Relaxed point defects in W2SSe3 (Pnma)

Each is one defect in a periodic cell, named by the atoms that it adds and removes. Nearby atoms may have rearranged, and its site needn't be the most stable one. Unless it was free, the lattice is the bulk crystal's, which may come from another functional.

One interstitial H atom (HS24Se72W48, charge +1), relaxed in r2SCAN+rVV10:
145
Lattice="-11.3014 -9.8003 0 11.3014 -9.8003 0 0 -9.8003 13.0547" pbc="T T T"
Se 2.382 -15.517 1.518
Se 2.384 -12.253 1.518
Se -8.908 -12.242 1.518
Se -8.918 -8.98 1.518
Se 2.393 -8.991 1.519
Se 2.391 -5.716 1.514
Se -0.488 -17.148 1.579
Se -6.06 -13.881 1.597
Se -0.488 -13.886 1.579
Se 5.233 -13.883 1.592
Se -6.057 -10.61 1.595
Se -0.484 -10.624 1.579
Se 5.245 -10.622 1.595
Se 10.817 -10.609 1.578
Se -6.068 -7.35 1.592
Se -0.467 -7.375 1.564
Se 5.241 -7.352 1.597
Se -0.466 -4.058 1.563
S -3.271 -15.517 1.781
S -3.269 -12.247 1.781
S 8.032 -12.25 1.772
S -3.27 -8.983 1.773
S 8.032 -8.986 1.781
S -3.302 -5.717 1.756
W 0.516 -18.78 3.23
W 3.301 -17.15 3.224
W 0.515 -15.517 3.23
W -8.002 -13.882 3.224
W 3.301 -13.884 3.224
W 0.516 -12.254 3.23
W -10.776 -12.237 3.231
W -7.995 -10.61 3.224
W 3.307 -10.624 3.224
W 0.525 -8.997 3.231
W 3.299 -7.352 3.224
W 0.533 -5.717 3.231
W -2.348 -17.151 3.294
W -5.138 -15.517 3.288
W 6.151 -15.517 3.287
W -2.348 -13.882 3.294
W 8.949 -13.872 3.291
W 6.17 -12.259 3.287
W -5.135 -12.245 3.288
W -2.345 -10.611 3.293
W 8.957 -10.622 3.293
W -5.131 -8.975 3.288
W 6.166 -8.988 3.288
W -2.353 -7.361 3.291
H -1.374 -5.717 3.3
S 2.38 -18.78 4.74
S 2.378 -15.517 4.74
S 2.38 -12.254 4.74
S -8.913 -12.242 4.74
S 2.388 -8.992 4.74
S 2.385 -5.717 4.746
Se -0.408 -20.408 4.925
Se -6.138 -17.153 4.937
Se 5.157 -17.151 4.941
Se -0.41 -17.148 4.924
Se -6.138 -13.881 4.937
Se -0.41 -13.886 4.924
Se 5.157 -13.883 4.941
Se -6.134 -10.611 4.938
Se -0.408 -10.626 4.925
Se 5.167 -10.623 4.938
Se -0.393 -7.38 4.942
Se -0.393 -4.053 4.942
Se -3.265 -18.786 4.998
Se -3.267 -15.517 4.998
Se 8.009 -15.517 5.01
Se 8.037 -12.25 5.003
Se -3.265 -12.248 4.998
Se -3.264 -8.983 5.004
Se 0.407 -25.318 8.128
Se 0.407 -22.05 8.129
Se 3.263 -20.417 8.052
Se -5.167 -18.784 8.113
Se 0.407 -18.784 8.128
Se 6.135 -18.784 8.113
Se -8.038 -17.151 8.053
Se 3.262 -17.151 8.053
Se -5.167 -15.517 8.113
Se 0.407 -15.517 8.127
Se 6.134 -15.517 8.113
Se -8.038 -13.884 8.053
Se 3.263 -13.884 8.053
Se -5.167 -12.251 8.112
Se 0.407 -12.251 8.128
Se 6.135 -12.251 8.113
Se 3.263 -10.617 8.052
Se 0.408 -8.984 8.129
S -2.384 -23.684 8.31
S -2.384 -20.417 8.31
S -2.383 -17.15 8.31
S 8.918 -17.15 8.31
S -2.384 -13.884 8.31
S -2.384 -10.617 8.31
W -0.519 -23.684 9.818
W -3.306 -22.051 9.824
W 2.346 -22.051 9.756
W -6.169 -20.418 9.761
W -0.519 -20.417 9.818
W 5.132 -20.418 9.761
W -8.956 -18.784 9.756
W -3.305 -18.784 9.824
W 2.346 -18.784 9.756
W 7.996 -18.784 9.824
W -6.169 -17.151 9.762
W -0.518 -17.151 9.818
W 5.132 -17.151 9.762
W 10.783 -17.151 9.818
W -8.956 -15.517 9.756
W -3.305 -15.517 9.824
W 2.346 -15.517 9.756
W 7.996 -15.517 9.824
W -6.169 -13.884 9.761
W -0.518 -13.884 9.818
W 5.132 -13.884 9.762
W 2.346 -12.25 9.756
W -3.306 -12.25 9.824
W -0.519 -10.617 9.818
S 3.267 -23.684 11.27
S -8.034 -20.418 11.27
S 3.268 -20.417 11.27
S -8.034 -17.151 11.27
S 3.267 -17.151 11.27
S 3.268 -13.884 11.27
Se 0.484 -25.318 11.467
Se -2.388 -23.685 11.527
Se -5.244 -22.051 11.452
Se 0.484 -22.051 11.467
Se 6.058 -22.051 11.452
Se -2.388 -20.418 11.527
Se 8.913 -20.417 11.527
Se -10.818 -18.784 11.467
Se -5.244 -18.785 11.452
Se 0.484 -18.785 11.466
Se 6.058 -18.784 11.452
Se -2.388 -17.151 11.526
Se 8.913 -17.151 11.527
Se -5.244 -15.518 11.452
Se 0.484 -15.517 11.466
Se 6.058 -15.518 11.452
Se -2.388 -13.884 11.526
Se 0.484 -12.25 11.466

One interstitial H atom (HS24Se72W48, charge -1), relaxed in r2SCAN+rVV10:
145
Lattice="-11.3014 -9.8003 0 11.3014 -9.8003 0 0 -9.8003 13.0547" pbc="T T T"
Se 2.378 -15.518 1.538
Se -8.917 -12.251 1.538
Se 2.386 -12.251 1.533
Se -8.917 -8.983 1.538
Se 2.378 -8.984 1.538
Se 2.384 -5.718 1.538
Se -0.485 -17.146 1.598
Se -6.061 -13.882 1.612
Se -0.496 -13.874 1.573
Se 5.24 -13.885 1.608
Se -6.061 -10.619 1.612
Se -0.495 -10.627 1.574
Se 5.24 -10.617 1.609
Se 10.815 -10.616 1.596
Se -6.063 -7.351 1.611
Se -0.485 -7.355 1.598
Se 5.239 -7.351 1.611
Se -0.486 -4.085 1.597
S -3.272 -15.522 1.794
S -3.272 -12.251 1.783
S 8.031 -12.251 1.793
S -3.273 -8.98 1.793
S 8.031 -8.984 1.794
S -3.27 -5.718 1.794
W 0.513 -18.783 3.246
W 3.301 -17.15 3.24
W -8 -13.884 3.24
W 3.302 -13.885 3.236
W -10.788 -12.251 3.245
W 0.504 -12.251 3.229
W -8 -10.617 3.241
W 3.301 -10.617 3.236
W 3.301 -7.352 3.24
W 0.513 -5.718 3.246
W -2.347 -17.153 3.308
W -5.138 -15.518 3.301
W 0.51 -15.515 3.252
W 6.164 -15.517 3.301
W -2.347 -13.878 3.295
W 8.952 -13.884 3.307
W -5.134 -12.251 3.306
W 6.165 -12.251 3.298
W -2.347 -10.623 3.295
W 8.952 -10.617 3.307
W -5.138 -8.984 3.301
W 0.51 -8.987 3.252
W 6.164 -8.985 3.301
W -2.347 -7.349 3.308
S 2.374 -12.251 4.745
S 2.379 -18.783 4.754
S 2.379 -15.515 4.753
S -8.923 -12.251 4.754
S 2.379 -8.986 4.754
S 2.379 -5.718 4.754
Se -0.412 -20.418 4.936
Se -0.411 -17.151 4.939
Se 5.164 -17.15 4.95
Se -0.416 -13.877 4.931
Se 5.162 -13.882 4.948
Se -0.416 -10.625 4.931
Se 5.162 -10.62 4.948
Se -0.411 -7.351 4.939
Se -0.411 -4.084 4.936
Se -3.267 -18.785 5.011
Se -6.137 -17.151 4.95
Se -3.264 -15.513 5.006
Se 8.035 -15.517 5.011
Se -6.137 -13.885 4.952
Se -3.261 -12.251 5.007
Se 8.034 -12.251 5.008
Se -6.137 -10.617 4.952
Se -3.264 -8.988 5.006
Se 3.264 -20.414 8.043
Se 3.264 -17.148 8.05
Se -8.037 -13.885 8.044
Se 0.409 -25.312 8.131
Se 0.398 -22.05 8.129
Se -5.163 -18.787 8.109
Se 0.408 -18.788 8.131
Se 6.138 -18.782 8.108
Se -8.037 -17.152 8.05
Se -5.163 -15.518 8.108
Se 0.411 -15.517 8.125
Se 6.138 -15.512 8.107
Se 3.269 -13.88 8.053
Se -5.162 -12.25 8.106
Se 0.413 -12.25 8.126
Se 6.145 -12.249 8.122
Se 3.269 -10.619 8.053
Se 0.412 -8.983 8.125
S -2.374 -23.671 8.313
S -2.375 -20.428 8.314
S -2.378 -17.15 8.303
S 8.924 -17.15 8.301
S -2.379 -13.884 8.306
S -2.379 -10.616 8.305
W 2.346 -22.05 9.739
W -0.518 -23.676 9.833
W -3.29 -22.05 9.847
W -6.164 -20.416 9.763
W -0.519 -20.425 9.834
W 5.134 -20.417 9.753
W -8.951 -18.786 9.753
W -3.295 -18.788 9.81
W 2.352 -18.784 9.752
W 8.001 -18.781 9.818
W -6.164 -17.153 9.756
W 10.784 -17.151 9.815
W -0.518 -17.149 9.816
W 5.137 -17.147 9.755
W -8.949 -15.516 9.753
W -3.3 -15.519 9.819
W 2.35 -15.514 9.753
W 8.007 -15.512 9.809
W -6.167 -13.883 9.753
W -0.515 -13.883 9.815
W 5.138 -13.884 9.762
W -3.301 -12.25 9.818
W 2.35 -12.25 9.756
W -0.515 -10.616 9.814
S 3.268 -23.677 11.263
S -8.03 -20.416 11.27
S 3.268 -20.422 11.263
S -8.028 -17.151 11.266
S 3.274 -17.148 11.265
S 3.272 -13.884 11.269
Se 6.059 -22.05 11.443
Se -5.228 -18.783 11.447
Se 6.06 -18.783 11.443
Se -5.242 -15.517 11.444
Se 6.074 -15.516 11.445
Se 0.492 -25.323 11.465
Se -5.245 -22.05 11.456
Se 0.475 -22.05 11.485
Se 8.915 -20.414 11.521
Se -10.816 -18.783 11.462
Se 0.492 -18.778 11.465
Se -2.387 -17.158 11.522
Se 8.914 -17.141 11.521
Se 0.486 -15.516 11.463
Se -2.386 -13.885 11.522
Se 0.485 -12.249 11.464
Se -2.364 -23.661 11.562
Se -2.365 -20.439 11.561
H -1.447 -22.061 12.906

One interstitial H atom (HS24Se72W48, atomic moments summing to 0.9 μB), relaxed in r2SCAN+rVV10:
145
Lattice="-11.3014 -9.8003 0 11.3014 -9.8003 0 0 -9.8003 13.0547" pbc="T T T"
Se 2.372 -15.515 1.523
Se -8.917 -12.251 1.523
Se 2.375 -12.243 1.525
Se -8.927 -8.987 1.525
Se 2.385 -8.979 1.524
Se 2.425 -5.715 1.479
Se -0.492 -17.15 1.583
Se -6.056 -13.878 1.605
Se -0.492 -13.88 1.583
Se 5.215 -13.876 1.596
Se -6.063 -10.611 1.601
Se -0.49 -10.608 1.585
Se 5.238 -10.618 1.601
Se 10.811 -10.622 1.584
Se -6.085 -7.354 1.596
Se -0.486 -7.354 1.579
Se 5.245 -7.352 1.605
Se -0.486 -4.076 1.579
S -3.269 -15.515 1.782
S -3.269 -12.243 1.784
S 8.021 -12.248 1.768
S -3.28 -8.982 1.768
S 8.032 -8.986 1.784
S -3.338 -5.714 1.751
W 0.506 -18.786 3.234
W 3.285 -17.151 3.229
W 0.506 -15.515 3.234
W -7.999 -13.896 3.229
W 3.285 -13.881 3.229
W -10.78 -12.248 3.234
W 0.506 -12.245 3.234
W -8.001 -10.621 3.228
W 3.301 -10.61 3.229
W 0.521 -8.981 3.235
W 3.303 -7.335 3.229
W 0.628 -5.714 3.228
W -2.35 -17.15 3.297
W -5.128 -15.515 3.292
W 6.124 -15.515 3.29
W -2.35 -13.881 3.297
W 8.893 -13.888 3.294
W 6.166 -12.256 3.291
W -5.131 -12.24 3.292
W -2.354 -10.603 3.297
W 8.946 -10.627 3.297
W -5.134 -8.974 3.292
W 6.17 -8.99 3.293
W -2.408 -7.341 3.294
H -1.353 -5.714 3.293
S 2.37 -18.789 4.742
S 2.367 -15.516 4.744
S -8.921 -12.253 4.741
S 2.37 -12.243 4.742
S 2.381 -8.978 4.742
S 2.415 -5.715 4.789
Se -0.415 -20.422 4.926
Se -6.134 -17.151 4.938
Se -0.415 -17.15 4.927
Se 5.14 -17.153 4.945
Se -6.133 -13.879 4.937
Se -0.415 -13.88 4.928
Se 5.14 -13.877 4.945
Se -6.14 -10.611 4.94
Se -0.415 -10.608 4.926
Se 5.161 -10.619 4.94
Se -0.411 -7.356 4.931
Se -0.411 -4.074 4.931
Se -3.264 -18.786 5.002
Se -3.264 -15.515 5.003
Se 7.976 -15.515 5.021
Se -3.264 -12.243 5.001
Se 8.028 -12.25 5.012
Se -3.273 -8.98 5.013
Se 0.406 -25.317 8.125
Se 0.407 -22.051 8.127
Se 3.262 -20.418 8.053
Se -5.167 -18.784 8.113
Se 0.407 -18.785 8.127
Se 6.134 -18.784 8.113
Se -8.039 -17.151 8.052
Se 3.262 -17.15 8.051
Se -5.167 -15.517 8.113
Se 0.407 -15.517 8.126
Se 6.132 -15.517 8.113
Se -8.038 -13.884 8.052
Se 3.262 -13.885 8.051
Se -5.167 -12.251 8.113
Se 6.134 -12.251 8.113
Se 0.407 -12.249 8.127
Se 3.262 -10.617 8.052
Se 0.407 -8.983 8.127
S -2.384 -23.684 8.311
S -2.384 -20.417 8.311
S -2.383 -17.15 8.311
S 8.918 -17.15 8.311
S -2.384 -13.884 8.311
S -2.384 -10.617 8.311
W -0.518 -23.685 9.819
W -3.306 -22.05 9.825
W 2.345 -22.051 9.757
W -6.169 -20.418 9.762
W -0.519 -20.418 9.819
W 5.132 -20.417 9.762
W -8.957 -18.784 9.757
W -3.305 -18.783 9.826
W 2.345 -18.783 9.756
W 7.996 -18.784 9.825
W -6.169 -17.15 9.763
W -0.518 -17.151 9.818
W 5.13 -17.151 9.763
W 10.783 -17.15 9.819
W -8.958 -15.517 9.755
W -3.306 -15.517 9.825
W 2.344 -15.517 9.757
W 7.994 -15.517 9.826
W -6.169 -13.884 9.763
W -0.518 -13.883 9.818
W 5.13 -13.884 9.762
W -3.305 -12.25 9.826
W 2.345 -12.251 9.755
W -0.519 -10.617 9.819
S 3.266 -23.685 11.27
S -8.035 -20.417 11.27
S 3.267 -20.417 11.27
S -8.035 -17.15 11.271
S 3.266 -17.151 11.271
S 3.266 -13.884 11.271
Se 0.484 -25.318 11.469
Se -2.388 -23.685 11.529
Se -5.244 -22.051 11.454
Se 0.483 -22.051 11.469
Se 6.057 -22.051 11.454
Se -2.388 -20.418 11.529
Se 8.913 -20.417 11.529
Se -10.818 -18.784 11.469
Se -5.244 -18.785 11.454
Se 0.484 -18.784 11.469
Se 6.057 -18.784 11.454
Se -2.387 -17.15 11.529
Se 8.913 -17.15 11.529
Se -5.244 -15.518 11.454
Se 0.483 -15.517 11.469
Se 6.056 -15.517 11.455
Se -2.387 -13.884 11.529
Se 0.484 -12.25 11.469
